Relaxed structures: Zn0.125Cd0.875S0.8125Se0.1875/Zn0.3125Cd0.6875S0.5625Se0.375Te0.0625 on Zn0.25Cd0.75Se(001)

Each layer is strained to the substrate's lattice, and an alloy is one quasirandom cell.

Bulk Zn0.125Cd0.875S0.8125Se0.1875, strained in its (001) plane (14 Cd, 13 S, 3 Se and 2 Zn atoms), relaxed in r2SCAN+rVV10:
32
Lattice="8.4825 0 0 0 8.4825 0 0 0 11.2124" pbc="T T T"
Cd 4.332 0.02 0.71
Zn 8.393 0.033 0.677
Cd 8.446 4.219 0.715
Cd 4.279 4.222 0.755
Se 2.002 0.015 1.987
S 6.494 0.137 2.094
S 2.108 4.222 2.072
S 6.378 4.11 2.179
Zn 6.4 2.117 3.446
Cd 6.441 6.381 3.375
Cd 2.111 2.146 3.531
Cd 2.042 6.33 3.465
S 4.394 2.136 4.746
S 8.347 2.144 4.793
Se 4.267 6.338 4.86
S 8.454 6.334 4.909
Cd 8.403 0.031 6.21
Cd 4.323 0.087 6.248
Cd 4.269 4.148 6.342
Cd 8.456 4.205 6.3
Se 2.111 0.012 7.679
S 6.373 0.004 7.73
S 2.102 4.23 7.73
S 6.381 4.233 7.769
Cd 6.387 2.105 9.15
Cd 6.377 6.374 9.145
Cd 2.084 2.152 9.208
Cd 2.085 6.333 9.211
S 4.255 2.137 10.523
S 8.455 2.014 10.617
S 4.261 6.347 10.562
S 8.438 6.474 10.659

A superlattice of the two layers (38 Cd, 31 S, 16 Se, 1 Te and 10 Zn atoms), relaxed in r2SCAN:
96
Lattice="8.4825 0 0 0 8.4825 0 0 0 33.7348" pbc="T T T"
Cd 0.026 4.218 0.699
Zn 8.432 8.48 0.721
Cd 4.327 0.023 0.803
Cd 4.24 4.203 0.81
Se 2.003 0.006 2.075
S 6.524 0.142 2.117
S 6.406 4.087 2.148
S 2.099 4.224 2.155
Cd 6.46 6.353 3.363
Zn 6.423 2.128 3.475
Cd 2.048 6.325 3.547
Cd 2.112 2.146 3.593
S 4.413 2.139 4.769
S 8.346 2.147 4.841
Se 4.303 6.335 4.878
S 8.438 6.33 4.946
Cd 8.403 0.026 6.241
Cd 4.332 0.084 6.265
Cd 8.459 4.208 6.339
Cd 4.276 4.149 6.362
Se 2.119 0.017 7.699
S 6.372 0.008 7.753
S 2.111 4.233 7.751
S 6.38 4.234 7.791
Cd 6.381 2.108 9.163
Cd 2.083 2.157 9.232
Cd 2.087 6.337 9.231
Cd 6.371 6.376 9.156
S 4.258 2.147 10.542
S 8.445 2.027 10.632
S 4.264 6.348 10.576
S 8.431 6.475 10.665
Cd 4.339 0.024 11.926
Zn 8.378 0.035 11.888
Cd 8.414 4.23 11.948
Cd 4.304 4.23 11.988
Se 1.997 0.02 13.169
S 6.491 0.134 13.318
S 2.107 4.229 13.258
S 6.372 4.138 13.458
Cd 2.044 6.335 14.634
Zn 6.394 2.104 14.674
Cd 2.106 2.153 14.698
Cd 6.432 6.42 14.676
S 4.363 2.1 15.947
S 8.367 2.141 15.984
S 0.02 6.361 16.139
Se 4.215 6.39 16.105
Cd 0.057 0.063 17.438
Cd 4.232 4.137 17.484
Cd 8.474 4.2 17.483
Cd 4.167 0.118 17.551
Se 6.392 8.48 18.941
S 2.069 0.131 19.009
Se 6.355 4.26 19.026
Se 2.106 4.13 19.076
Zn 2.066 2.026 20.392
Cd 2.058 6.46 20.43
Cd 6.405 2.095 20.498
Cd 6.403 6.407 20.54
Se 4.1 1.984 21.774
S 4.211 6.516 21.812
Se 0.132 2.103 21.916
S 0.008 6.385 21.993
Cd 4.185 4.302 23.047
Zn 4.219 8.424 23.143
Zn 0.058 4.29 23.163
Zn 8.481 8.445 23.198
S 6.317 0.066 24.346
S 2.135 8.423 24.3
S 2.03 4.294 24.394
Se 6.431 4.165 24.451
Cd 2.236 2.091 25.642
Zn 6.23 2.011 25.689
Cd 2.102 6.39 25.814
Cd 6.364 6.448 25.856
S 4.337 2.098 27.091
Te 8.396 2.062 27.159
S 4.209 6.371 27.229
S 0.02 6.4 27.255
Cd 4.173 0.031 28.616
Cd 4.226 4.201 28.583
Cd 0.041 4.345 28.722
Cd 0.102 8.364 28.851
Se 6.338 4.31 30.169
Se 6.312 8.404 30.155
S 2.198 0.05 30.263
Se 2.162 4.164 30.28
Zn 2.123 2.017 31.545
Cd 6.386 2.11 31.579
Cd 2.15 6.422 31.753
Cd 6.349 6.367 31.806
Se 0.125 1.988 32.994
Se 4.136 2.11 32.952
S 4.247 6.353 33.196
S 0.004 6.481 33.192
